Relaxed structures: Mg3HgTe4

In Mg3HgTe4, one Te atom in 16 was replaced by P, Se or Br. All runs used one cell of 32 atoms, in which the atoms and the lattice relaxed.

Mg3HgTe4 (P-43m), relaxed in r2SCANh (VASP):
{"group": "P-43m", "cell": {"a": 6.469}, "sites": [["Hg", "1a", 0, 0, 0], ["Mg", "3c", 0, 0.5, 0.5], ["Te", "4e", 0.2538, 0.2538, 0.2538]]}

P substituting for Te in Mg3HgTe4 (P-43m), 1 in 16, relaxed in r2SCAN (our DFT code):
{"group": "R3m", "cell": {"a": 18.214, "c": 11.199}, "sites": [["Hg", "3a", 0, 0, 0.9529], ["Hg", "9b", 0.1669, 0.3337, 0.3366], ["Mg", "9b", 0.0765, 0.1529, 0.6739], ["Mg", "9b", 0.1653, 0.0827, 0.3319], ["Mg", "18c", 0.0851, 0.4169, 0.6685], ["P", "3a", 0, 0, 0.7347], ["Te", "9b", 0.082, 0.164, 0.4223], ["Te", "9b", 0.1632, 0.0816, 0.0828], ["Te", "9b", 0.1669, 0.3337, 0.0812], ["Te", "18c", 0.0038, 0.2498, 0.7526]]}

P substituting for Te in Mg3HgTe4 (P-43m), 1 in 16, relaxed in PBEsol (our DFT code):
{"group": "R3m", "cell": {"a": 18.116, "c": 11.125}, "sites": [["Hg", "3a", 0, 0, 0.9547], ["Hg", "9b", 0.167, 0.3339, 0.3363], ["Mg", "9b", 0.0764, 0.1528, 0.6743], ["Mg", "9b", 0.1651, 0.0825, 0.3319], ["Mg", "18c", 0.0852, 0.4169, 0.6685], ["P", "3a", 0, 0, 0.7359], ["Te", "9b", 0.0825, 0.165, 0.4222], ["Te", "9b", 0.1618, 0.0809, 0.082], ["Te", "9b", 0.1669, 0.3338, 0.082], ["Te", "18c", 0.0033, 0.2495, 0.752]]}

Se substituting for Te in Mg3HgTe4 (P-43m), 1 in 16, relaxed in r2SCAN (our DFT code):
{"group": "R3m", "cell": {"a": 18.273, "c": 11.188}, "sites": [["Hg", "3a", 0, 0, 0.9967], ["Hg", "9b", 0.0011, 0.5005, 0.003], ["Mg", "9b", 0.0775, 0.155, 0.6715], ["Mg", "9b", 0.1667, 0.0833, 0.3319], ["Mg", "18c", 0.0825, 0.4153, 0.6652], ["Se", "3a", 0, 0, 0.7473], ["Te", "9b", 0.0003, 0.5002, 0.7468], ["Te", "9b", 0.0812, 0.1625, 0.4207], ["Te", "9b", 0.1691, 0.0846, 0.0817], ["Te", "18c", 0.0034, 0.2491, 0.7497]]}

Se substituting for Te in Mg3HgTe4 (P-43m), 1 in 16, relaxed in PBEsol (our DFT code):
{"group": "R3m", "cell": {"a": 18.173, "c": 11.126}, "sites": [["Hg", "3a", 0, 0, 0.996], ["Hg", "9b", 0.0009, 0.5005, 0.0031], ["Mg", "9b", 0.0775, 0.155, 0.6714], ["Mg", "9b", 0.1667, 0.0833, 0.3318], ["Mg", "18c", 0.0825, 0.4154, 0.6652], ["Se", "3a", 0, 0, 0.7493], ["Te", "9b", 0.0003, 0.5002, 0.7481], ["Te", "9b", 0.0816, 0.1632, 0.4204], ["Te", "9b", 0.1684, 0.0842, 0.0812], ["Te", "18c", 0.0029, 0.2488, 0.7493]]}

Se substituting for Te in Mg3HgTe4 (P-43m), 1 in 16, relaxed in r2SCANh (VASP):
{"group": "R3m", "cell": {"a": 18.21, "c": 11.148}, "sites": [["Hg", "3a", 0, 0, 0.9971], ["Hg", "9b", 0.0011, 0.5005, 0.003], ["Mg", "9b", 0.0775, 0.1549, 0.6715], ["Mg", "9b", 0.1667, 0.0833, 0.3319], ["Mg", "18c", 0.0825, 0.4153, 0.6652], ["Se", "3a", 0, 0, 0.7474], ["Te", "9b", 0.0003, 0.5002, 0.7469], ["Te", "9b", 0.0813, 0.1626, 0.4206], ["Te", "9b", 0.1691, 0.0845, 0.0816], ["Te", "18c", 0.0034, 0.2491, 0.7496]]}

Se substituting for Te in Mg3HgTe4 (P-43m), 1 in 16, relaxed in HSE06 (VASP):
{"group": "R3m", "cell": {"a": 18.241, "c": 11.17}, "sites": [["Hg", "3a", 0, 0, 0.9961], ["Hg", "9b", 0.0009, 0.5005, 0.0027], ["Mg", "9b", 0.0776, 0.1552, 0.6714], ["Mg", "9b", 0.1666, 0.0833, 0.332], ["Mg", "18c", 0.0826, 0.4154, 0.6653], ["Se", "3a", 0, 0, 0.7475], ["Te", "9b", 0.0003, 0.5001, 0.747], ["Te", "9b", 0.0814, 0.1628, 0.4206], ["Te", "9b", 0.1688, 0.0844, 0.0817], ["Te", "18c", 0.0032, 0.2491, 0.7498]]}

Br substituting for Te in Mg3HgTe4 (P-43m), 1 in 16, relaxed in r2SCAN (our DFT code):
{"group": "R3m", "cell": {"a": 18.382, "c": 11.295}, "sites": [["Br", "3a", 0, 0, 0.7259], ["Hg", "3a", 0, 0, 0.0411], ["Hg", "9b", 0.0011, 0.5006, 0.0016], ["Mg", "9b", 0.0832, 0.1665, 0.6615], ["Mg", "9b", 0.1698, 0.0849, 0.3328], ["Mg", "18c", 0.0002, 0.2521, 0.9987], ["Te", "9b", 0.0015, 0.5008, 0.7472], ["Te", "9b", 0.0805, 0.161, 0.4165], ["Te", "9b", 0.1775, 0.0888, 0.0858], ["Te", "18c", 0.003, 0.2491, 0.7507]]}

Br substituting for Te in Mg3HgTe4 (P-43m), 1 in 16, relaxed in PBEsol (our DFT code):
{"group": "R3m", "cell": {"a": 18.275, "c": 11.236}, "sites": [["Br", "3a", 0, 0, 0.7309], ["Hg", "3a", 0, 0, 0.0469], ["Hg", "9b", 0.0012, 0.5006, 0.004], ["Mg", "9b", 0.0827, 0.1655, 0.6609], ["Mg", "9b", 0.1704, 0.0852, 0.3319], ["Mg", "18c", 0.0011, 0.2527, 0.9977], ["Te", "9b", 0.0015, 0.5007, 0.7499], ["Te", "9b", 0.0805, 0.1611, 0.4154], ["Te", "9b", 0.1764, 0.0882, 0.0839], ["Te", "18c", 0.003, 0.2492, 0.7497]]}

Br substituting for Te in Mg3HgTe4 (P-43m), 1 in 16, relaxed in HSE06 (VASP):
{"group": "R3m", "cell": {"a": 18.358, "c": 11.29}, "sites": [["Br", "3a", 0, 0, 0.7197], ["Hg", "3a", 0, 0, 0.03], ["Hg", "9b", 0.001, 0.5005, 0.9999], ["Mg", "9b", 0.0838, 0.1675, 0.6616], ["Mg", "9b", 0.1697, 0.0848, 0.3332], ["Mg", "18c", 0.0816, 0.4143, 0.6669], ["Te", "9b", 0.0017, 0.5009, 0.7476], ["Te", "9b", 0.0812, 0.1623, 0.4165], ["Te", "9b", 0.178, 0.089, 0.0873], ["Te", "18c", 0.0017, 0.2483, 0.7518]]}
